Relaxed point defects in BaSrTi2O6 (I4mm)

Each is one defect in a periodic cell, named by the atoms that it adds and removes. Nearby atoms may have rearranged, and its site needn't be the most stable one. Unless it was free, the lattice is the bulk crystal's, which may come from another functional.

K in place of one Ba atom (Ba5KO36Sr6Ti12, charge -1), loosely relaxed in r2SCAN:
60
Lattice="2.7871 -8.3613 -4.0103 8.3613 -2.7871 4.0103 -2.7871 -8.3613 4.0103" pbc="T T T"
K 2.8 -8.359 -3.939
O 4.176 -9.779 -1.965
O 1.376 -6.975 -1.967
O 4.185 -6.969 -1.963
Ti 2.827 -11.107 -1.9
Ti 5.585 -8.33 -1.894
Ti 2.817 -5.569 -1.896
O -0.004 -13.935 0.012
O 8.342 -11.156 0.013
O 2.778 -11.15 -0.001
O 5.56 -8.37 0.001
O 2.779 -5.588 0.004
O -0.008 -2.815 0.016
Sr 2.799 -13.932 0.092
Ba 0.012 -11.146 0.069
Ba 5.591 -11.14 0.077
Sr 8.391 -8.353 0.099
Sr 2.804 -8.349 0.089
Ba 0.014 -5.576 0.08
Ba 5.588 -5.572 0.066
Sr 2.81 -2.761 0.099
O 9.735 -15.354 2.03
O 4.167 -15.345 2.021
O 6.952 -15.347 2.035
O 1.382 -12.563 2.024
O 4.156 -12.568 1.998
O 6.954 -12.562 2.019
O 9.726 -12.575 2.025
O -1.396 -9.773 2.015
O 1.387 -9.77 2.036
O 4.167 -9.766 2.02
O 6.965 -9.751 2.019
O 1.374 -6.983 2.037
O 4.151 -6.997 2.007
O 6.948 -6.973 2.04
O 9.73 -6.993 2.012
O 1.392 -4.183 2.024
O 4.173 -4.205 2.036
O 6.957 -4.199 2.02
O 4.169 -1.424 2.012
Ti 5.621 -13.927 2.129
Ti 2.828 -11.136 2.125
Ti 8.437 -11.136 2.103
Ti 5.624 -8.349 2.123
Ti 2.829 -5.56 2.123
Ti 0.017 -8.347 2.159
Ti 8.392 -5.514 2.159
Ti 5.636 -2.756 2.158
O 5.563 -13.93 4.013
O 2.794 -11.163 4.007
O 8.356 -11.163 3.998
O 0.007 -8.373 4.023
O 5.564 -8.376 4.003
O 2.775 -5.59 4.01
Sr 5.614 -11.137 4.116
Ba 2.796 -8.359 4.081
Sr 5.618 -5.559 4.119
O 4.164 -9.761 6.028
O 6.957 -9.777 6.011
Ti 5.622 -8.379 6.165

K in place of one Ba atom (Ba5KO36Sr6Ti12, charge +1), loosely relaxed in r2SCAN:
60
Lattice="2.7871 -8.3613 -4.0103 8.3613 -2.7871 4.0103 -2.7871 -8.3613 4.0103" pbc="T T T"
Ti 5.547 -8.448 -2.062
O 4.208 -6.939 -1.957
Ti 2.789 -5.657 -2.04
O 6.962 -9.754 -1.94
O 4.194 -9.738 -1.862
O 1.418 -7.008 -1.918
O 1.531 -12.675 -1.799
O 1.371 -4.127 -1.798
Ti 2.888 -11.293 -1.743
K 0.043 -16.626 -0.007
O 5.535 -13.905 0.047
Ba 0.019 -11.18 0.025
Ba 5.614 -11.148 0.045
O 0.08 -8.426 0.025
Sr 2.809 -8.359 0.009
Ba 0.002 -5.6 0.024
Ba 5.576 -5.599 0.001
Sr 2.743 -14.082 0.076
O -0.059 -13.91 0.108
O 2.834 -11.145 0.106
O 8.377 -11.15 0.053
O 5.63 -8.332 0.123
O 2.821 -5.636 0.078
Ti 5.545 -13.947 1.932
O 9.793 -12.685 1.898
Ti 2.795 -5.63 1.943
O 1.469 -4.099 1.884
O 4.222 -15.331 2.045
O 7.034 -15.297 2.007
Ti 8.307 -11.084 1.969
O 7.026 -9.732 2.047
Ti -0.041 -8.397 2.004
Ti 5.561 -8.354 1.99
O -1.38 -7.03 2.013
O 1.406 -12.525 2.069
O 4.215 -12.538 2.108
O 6.977 -12.516 2.058
Ti 2.775 -11.173 2.123
O -1.367 -9.809 2.091
O 4.253 -9.755 2.092
O 1.441 -9.747 2.052
O 4.178 -6.983 2.081
O 1.38 -6.929 2.076
O 4.232 -4.21 2.065
Ti 5.651 -2.839 2.069
O 6.968 -6.868 2.192
Sr 5.595 -16.775 3.926
Sr 0.103 -11.166 4.008
Sr 5.578 -11.125 4.037
Ba 2.784 -8.387 4.043
Sr 5.405 -5.62 3.969
O 5.618 -14.024 4.055
O 2.787 -11.138 4.064
O 0.022 -8.391 4.069
O 5.616 -8.367 4.107
O 7.624 -4.957 4.702
Ti 5.588 -13.951 5.844
O 4.239 -12.5 5.981
Ti 5.576 -8.39 6.001
O 4.169 -9.719 6.065

K in place of one Ba atom (Ba5KO36Sr6Ti12, charge +3), loosely relaxed in r2SCAN:
60
Lattice="2.7871 -8.3613 -4.0103 8.3613 -2.7871 4.0103 -2.7871 -8.3613 4.0103" pbc="T T T"
O 1.488 -9.768 -2.033
O 1.496 -12.643 -1.857
O 4.21 -9.769 -1.888
O 6.984 -9.761 -1.948
O 1.391 -6.961 -1.943
O 4.201 -6.958 -1.94
O 1.383 -4.114 -1.82
Ti 2.926 -11.267 -1.732
K 0.064 -16.629 0.008
Sr 2.761 -14.07 0.045
O 5.533 -13.926 0.048
Ba 0.028 -11.177 0.015
O 0.079 -8.42 0.019
Sr 2.828 -8.353 0.016
Ba 0.009 -5.591 0.04
Ba 5.589 -5.595 0.012
O -0.025 -13.915 0.094
O 2.826 -11.177 0.095
Ba 5.619 -11.154 0.055
O 8.375 -11.143 0.052
O 5.635 -8.346 0.122
O 2.813 -5.635 0.079
Ti 2.782 -16.783 1.934
Ti 5.565 -13.951 1.92
Ti 2.817 -5.619 1.937
O 1.451 -4.132 1.925
O 4.194 -15.342 2.044
O 6.995 -15.335 2.027
Ti 0.022 -13.996 1.957
O 7.002 -12.549 2.035
Ti 8.3 -11.082 1.979
Ti 0.007 -8.388 1.985
Ti 5.571 -8.36 1.978
O 1.398 -12.546 2.07
O 4.203 -12.547 2.086
Ti 2.809 -11.176 2.132
O -1.402 -9.81 2.088
O 1.394 -9.78 2.059
O 4.217 -9.76 2.071
O 7 -9.751 2.077
O 1.371 -6.969 2.062
O 4.182 -6.988 2.062
O 4.213 -4.21 2.055
Ti 5.654 -2.82 2.092
O 6.985 -6.893 2.193
Sr 5.611 -16.766 3.948
Sr 5.374 -5.635 3.944
O 5.608 -14.005 4.035
Sr 0.119 -11.156 4.048
Sr 5.58 -11.116 4.04
Ba 2.794 -8.383 4.032
O 2.795 -11.153 4.05
O 0.023 -8.389 4.073
O 5.601 -8.37 4.107
O 7.523 -4.881 4.797
Ti 5.58 -13.941 5.815
O 4.224 -12.538 6.032
O 6.963 -9.826 6.019
Ti 5.594 -8.367 5.986
O 4.176 -9.761 6.063

K in place of one Ba atom (Ba5KO36Sr6Ti12, charge +2, atomic moments summing to 0.9 μB), loosely relaxed in r2SCAN:
60
Lattice="2.7871 -8.3613 -4.0103 8.3613 -2.7871 4.0103 -2.7871 -8.3613 4.0103" pbc="T T T"
O 1.46 -9.845 -2.08
Ti 5.556 -8.448 -2.077
Ti 2.801 -5.66 -2.054
O 4.202 -6.955 -1.95
O 4.207 -9.764 -1.879
O 6.982 -9.76 -1.947
O 1.396 -6.981 -1.928
O 1.52 -12.672 -1.821
O 1.382 -4.109 -1.805
Ti 2.903 -11.293 -1.745
K 0.052 -16.631 0
O 5.532 -13.919 0.039
Ba 0.028 -11.182 0.001
Ba 5.62 -11.154 0.048
O 0.085 -8.434 0.026
Sr 2.819 -8.367 -0.003
Ba -0.001 -5.598 0.037
Ba 5.585 -5.604 0.001
Sr 2.746 -14.091 0.058
O -0.05 -13.916 0.101
O 2.829 -11.157 0.096
O 8.379 -11.146 0.052
O 5.632 -8.346 0.12
O 2.818 -5.635 0.075
Ti 5.546 -13.95 1.917
Ti 2.808 -5.634 1.936
O 1.464 -4.124 1.906
O 4.205 -15.343 2.039
O 7.017 -15.323 2.014
O 6.984 -12.54 2.043
Ti 8.304 -11.093 1.957
Ti -0.008 -8.389 1.979
Ti 5.565 -8.367 1.98
O -1.392 -7.053 2.006
O 4.204 -12.55 2.091
O 1.398 -12.54 2.065
Ti 2.787 -11.177 2.111
O -1.389 -9.816 2.084
O 1.408 -9.783 2.063
O 4.229 -9.763 2.08
O 7.013 -9.75 2.065
O 1.378 -6.955 2.062
O 4.186 -6.989 2.064
O 4.231 -4.211 2.054
Ti 5.646 -2.833 2.057
O 6.979 -6.888 2.188
Sr 5.601 -16.774 3.928
O 5.614 -14.019 4.036
Sr 0.109 -11.163 4.039
Sr 5.578 -11.119 4.012
Ba 2.791 -8.379 4.031
Sr 5.385 -5.626 3.954
O 2.79 -11.152 4.057
O 0.023 -8.393 4.067
O 5.609 -8.368 4.105
O 7.58 -4.93 4.737
Ti 5.575 -13.95 5.82
O 4.239 -12.521 6.004
Ti 5.58 -8.375 5.987
O 4.179 -9.749 6.054

K in place of one Ba atom (Ba5KO36Sr6Ti12, charge +1), loosely relaxed in HSE06:
60
Lattice="2.7871 -8.3613 -4.0103 8.3613 -2.7871 4.0103 -2.7871 -8.3613 4.0103" pbc="T T T"
O 1.475 -9.862 -2.063
Ti 5.535 -8.492 -2.086
O 4.199 -6.936 -1.951
Ti 2.769 -5.71 -2.048
O 4.224 -9.74 -1.869
O 6.979 -9.726 -1.933
O 1.425 -6.988 -1.891
O 1.54 -12.673 -1.772
O 1.379 -4.087 -1.773
Ti 2.854 -11.349 -1.73
K 0.037 -16.638 -0.03
Ba 0.007 -11.192 0.024
Ba 5.606 -11.152 0.027
Sr 2.792 -8.39 -0.007
Ba -0.004 -5.613 0.019
Ba 5.577 -5.607 -0.003
Sr 2.714 -14.131 0.058
O -0.066 -13.91 0.14
O 5.557 -13.892 0.064
O 2.846 -11.139 0.109
O 8.377 -11.127 0.069
O 0.086 -8.422 0.069
O 5.64 -8.321 0.135
O 2.832 -5.618 0.099
Ti 5.511 -13.956 1.914
Ti 8.269 -11.094 1.929
Ti 2.771 -5.655 1.931
O 1.468 -4.105 1.901
O 4.233 -15.293 2.035
O 7.048 -15.3 2.016
Ti -0.091 -8.414 1.959
Ti 5.529 -8.365 1.962
O -1.35 -7.019 2.031
Ti 5.642 -2.877 2.026
O 1.44 -12.512 2.075
O 4.252 -12.519 2.122
O 7.021 -12.496 2.063
Ti 2.73 -11.193 2.107
O -1.363 -9.786 2.074
O 1.456 -9.768 2.063
O 4.272 -9.721 2.088
O 7.03 -9.733 2.056
O 4.201 -6.961 2.087
O 1.416 -6.918 2.072
O 4.254 -4.169 2.061
O 6.997 -6.845 2.203
Sr 5.578 -16.786 3.887
Sr 0.09 -11.179 4.006
Sr 5.552 -11.137 4.001
Ba 2.77 -8.382 4.03
Sr 5.405 -5.62 3.959
O 5.621 -14.029 4.062
O 2.795 -11.134 4.067
O 0.024 -8.395 4.09
O 5.629 -8.355 4.127
O 7.594 -4.933 4.761
Ti 5.586 -13.982 5.833
O 4.237 -12.487 5.984
Ti 5.53 -8.398 5.969
O 4.189 -9.709 6.054

K in place of one Ba atom (Ba5KO36Sr6Ti12, charge -1), loosely relaxed in HSE06:
60
Lattice="2.7871 -8.3613 -4.0103 8.3613 -2.7871 4.0103 -2.7871 -8.3613 4.0103" pbc="T T T"
K 2.809 -8.352 -3.918
O 4.176 -9.793 -1.971
O 4.186 -6.968 -1.968
Ti 2.84 -11.099 -1.886
Ti 5.587 -8.325 -1.883
Ti 2.824 -5.564 -1.882
O 2.777 -11.158 -0.022
O 8.349 -11.157 -0.007
O 5.568 -8.37 -0.021
O 2.78 -5.583 -0.015
Sr 2.812 -13.921 0.121
Ba 0.018 -11.143 0.081
Ba 5.592 -11.147 0.075
Sr 2.815 -8.346 0.116
Sr 8.398 -8.345 0.124
Ba 0.013 -5.572 0.076
Ba 5.592 -5.567 0.077
Sr 2.816 -2.763 0.128
O 4.152 -15.352 2.02
O 9.723 -15.355 2.021
O 6.953 -15.338 2.028
O 1.376 -12.571 2.022
O 4.15 -12.566 1.998
O 6.946 -12.573 2.016
O 9.717 -12.577 2.02
O 1.379 -9.764 2.025
O 4.154 -9.777 2.014
O 6.954 -9.755 2.011
O 9.727 -9.765 2.041
O 1.366 -6.996 2.023
O 4.146 -6.992 1.998
O 6.944 -6.988 2.024
O 9.732 -6.995 2.008
O 1.382 -4.188 2.016
O 4.158 -4.209 2.022
O 6.96 -4.197 2.017
O 4.161 -1.428 2.005
Ti 5.629 -13.922 2.141
Ti 2.83 -11.131 2.139
Ti 8.448 -11.133 2.129
Ti 5.633 -8.347 2.14
Ti 2.836 -5.555 2.138
Ti 0.021 -8.342 2.17
Ti 8.4 -5.512 2.17
Ti 5.641 -2.748 2.173
O 8.355 -16.72 4.003
O 5.567 -13.94 3.989
O 2.787 -11.162 3.988
O 8.346 -11.161 3.982
O 0.008 -8.375 4
O 5.564 -8.378 3.987
O 2.776 -5.589 3.992
O 8.352 -5.596 4.004
Sr 5.619 -11.137 4.144
Ba 2.804 -8.355 4.09
Sr 5.618 -5.557 4.137
O 6.956 -12.568 6.026
O 4.162 -9.773 6.026
O 6.95 -9.772 6.008
Ti 5.635 -8.371 6.182

K in place of one Ba atom (Ba5KO36Sr6Ti12, atomic moments summing to 0.8 μB), loosely relaxed in HSE06:
60
Lattice="2.7871 -8.3613 -4.0103 8.3613 -2.7871 4.0103 -2.7871 -8.3613 4.0103" pbc="T T T"
K 2.8 -8.363 -3.921
O 4.185 -9.783 -1.968
O 1.375 -6.967 -1.964
O 4.181 -6.969 -1.973
Ti 2.849 -11.088 -1.887
Ti 5.569 -8.306 -1.873
Ti 2.85 -5.605 -1.879
O 2.782 -11.148 -0.033
O 8.326 -11.113 0.002
O 5.581 -8.358 -0.032
O 2.792 -5.569 -0.03
Ba 5.583 -5.572 0.05
O 0.031 -2.829 0.002
Sr 2.824 -13.903 0.11
Ba 0.029 -11.142 0.066
Ba 5.567 -11.145 0.103
Sr 2.793 -8.361 0.145
Sr 8.395 -8.346 0.136
Ba 0.017 -5.592 0.099
Sr 2.813 -2.776 0.135
O 6.943 -15.365 2.032
O 9.725 -15.368 2.03
O 4.141 -15.347 1.996
O 1.382 -12.577 1.998
O 4.154 -12.563 2.002
O 6.946 -12.574 2.02
O 9.723 -12.574 2.007
O 1.364 -9.769 2.019
O 4.161 -9.762 2.023
O 6.96 -9.713 2.015
O 1.38 -6.991 2.031
O 4.144 -6.998 1.984
O 9.731 -6.99 2.006
O 6.932 -6.901 2.049
O 1.427 -4.182 2.018
O 4.239 -4.217 2.044
O 6.969 -4.18 2.025
O 4.162 -1.421 2.004
Ti 2.807 -11.141 2.147
Ti 8.456 -11.131 2.123
Ti 5.62 -13.924 2.154
Ti -0.002 -8.343 2.178
Ti 5.6 -8.349 2.155
Ti 2.826 -5.575 2.152
Ti 8.47 -5.628 2.184
Ti 5.532 -2.689 2.189
O 8.343 -16.733 4.004
O 5.562 -13.956 3.989
O 2.761 -11.165 3.977
O 8.352 -11.159 3.969
O 0 -8.387 3.996
O 5.561 -8.358 3.984
O 2.801 -5.593 3.985
Sr 5.642 -11.116 4.088
Ba 2.799 -8.356 4.087
Sr 5.601 -5.584 4.189
O 6.901 -12.548 5.999
O 4.184 -9.849 5.994
O 6.964 -9.768 6.005
Ti 5.636 -8.378 6.191

K in place of one Ba atom (Ba5KO36Sr6Ti12, charge +3), loosely relaxed in HSE06:
60
Lattice="2.7871 -8.3613 -4.0103 8.3613 -2.7871 4.0103 -2.7871 -8.3613 4.0103" pbc="T T T"
O 1.501 -9.756 -2.009
O 4.219 -9.777 -1.887
O 6.996 -9.756 -1.942
O 4.198 -6.952 -1.942
O 1.393 -6.943 -1.925
O 1.503 -12.66 -1.848
O 1.393 -4.08 -1.804
Ti 2.922 -11.292 -1.703
K 0.056 -16.638 -0.011
Sr 2.758 -14.09 0.039
Ba 0.014 -11.182 0.005
Ba 5.614 -11.155 0.044
Sr 2.827 -8.356 -0.007
Ba 0.008 -5.595 0.026
Ba 5.58 -5.611 -0.004
O -0.031 -13.908 0.117
O 5.546 -13.92 0.075
O 2.823 -11.173 0.101
O 8.362 -11.129 0.065
O 0.078 -8.414 0.055
O 2.816 -5.627 0.107
O 5.626 -8.347 0.152
Ti 2.769 -16.807 1.908
Ti 0.018 -14.028 1.931
Ti 5.545 -13.969 1.913
Ti 8.264 -11.082 1.933
Ti 0.03 -8.385 1.931
Ti 2.817 -5.622 1.917
O 1.444 -4.133 1.94
O 4.207 -15.329 2.044
O 7.005 -15.342 2.032
O 7.014 -12.528 2.041
Ti 5.536 -8.367 1.957
O -1.376 -7.042 2.019
O 1.409 -12.535 2.075
O 4.213 -12.539 2.095
Ti 2.798 -11.204 2.134
O -1.389 -9.804 2.09
O 1.403 -9.788 2.065
O 7.003 -9.75 2.078
O 4.221 -9.746 2.072
O 1.378 -6.965 2.066
O 4.19 -6.971 2.079
O 4.226 -4.204 2.061
Ti 5.641 -2.813 2.054
O 7.011 -6.879 2.185
Sr 5.595 -16.768 3.914
Sr 5.387 -5.626 3.944
Sr 0.127 -11.162 4.031
Sr 5.574 -11.121 4.004
Ba 2.79 -8.382 4.022
O 5.604 -13.993 4.052
O 2.799 -11.155 4.058
O 0.035 -8.402 4.107
O 5.611 -8.371 4.126
O 7.504 -4.883 4.857
Ti 5.561 -13.941 5.815
O 4.224 -12.528 6.026
O 4.178 -9.764 6.048
Ti 5.578 -8.369 5.957

K in place of one Ba atom (Ba5KO36Sr6Ti12, charge +2, atomic moments summing to 0.9 μB), loosely relaxed in HSE06:
60
Lattice="2.7871 -8.3613 -4.0103 8.3613 -2.7871 4.0103 -2.7871 -8.3613 4.0103" pbc="T T T"
O 1.472 -9.864 -2.069
Ti 5.553 -8.496 -2.097
Ti 2.811 -5.719 -2.063
O 4.232 -9.773 -1.884
O 6.992 -9.764 -1.941
O 4.183 -6.959 -1.948
O 1.393 -6.935 -1.922
O 1.535 -12.712 -1.791
Ti 2.868 -11.342 -1.733
O 1.389 -3.919 -1.724
Sr 2.835 -8.391 -0.054
K 0.049 -16.643 -0.016
Ba 0.008 -11.192 0.005
Ba 5.604 -11.168 0.029
O 0.139 -8.434 0.041
Ba 0.005 -5.584 0.003
Ba 5.576 -5.611 -0.017
Sr 2.748 -14.109 0.06
O -0.059 -13.907 0.138
O 5.543 -13.918 0.06
O 2.824 -11.139 0.106
O 8.372 -11.145 0.066
O 5.623 -8.345 0.132
O 2.819 -5.62 0.094
Ti 5.509 -13.964 1.912
Ti 8.271 -11.099 1.924
Ti 0.086 -8.311 1.92
Ti 2.854 -5.599 1.914
O 1.45 -4.141 1.932
O 4.227 -15.32 2.043
O 7.04 -15.323 2.013
Ti 5.521 -8.39 1.95
O -1.379 -7.124 1.984
O 1.438 -12.538 2.065
O 4.221 -12.531 2.098
O 7.008 -12.513 2.06
Ti 2.738 -11.213 2.1
O -1.409 -9.819 2.122
O 1.393 -9.797 2.084
O 7.006 -9.757 2.066
O 4.24 -9.736 2.077
O 1.384 -6.961 2.059
O 4.186 -6.974 2.075
O 4.222 -4.21 2.053
O 6.976 -6.889 2.176
Sr 5.583 -16.793 3.889
O 5.606 -14.036 4.039
Sr 0.105 -11.155 4.049
Sr 5.568 -11.123 3.979
Ba 2.793 -8.382 4.022
Sr 5.394 -5.616 3.969
O 2.792 -11.148 4.072
O 0.041 -8.388 4.11
O 5.623 -8.373 4.129
O 7.592 -4.946 4.761
Ti 5.488 -13.978 5.812
O 4.24 -12.495 5.986
Ti 2.876 -11.18 6.027
Ti 5.547 -8.377 5.962
O 4.17 -9.733 6.062
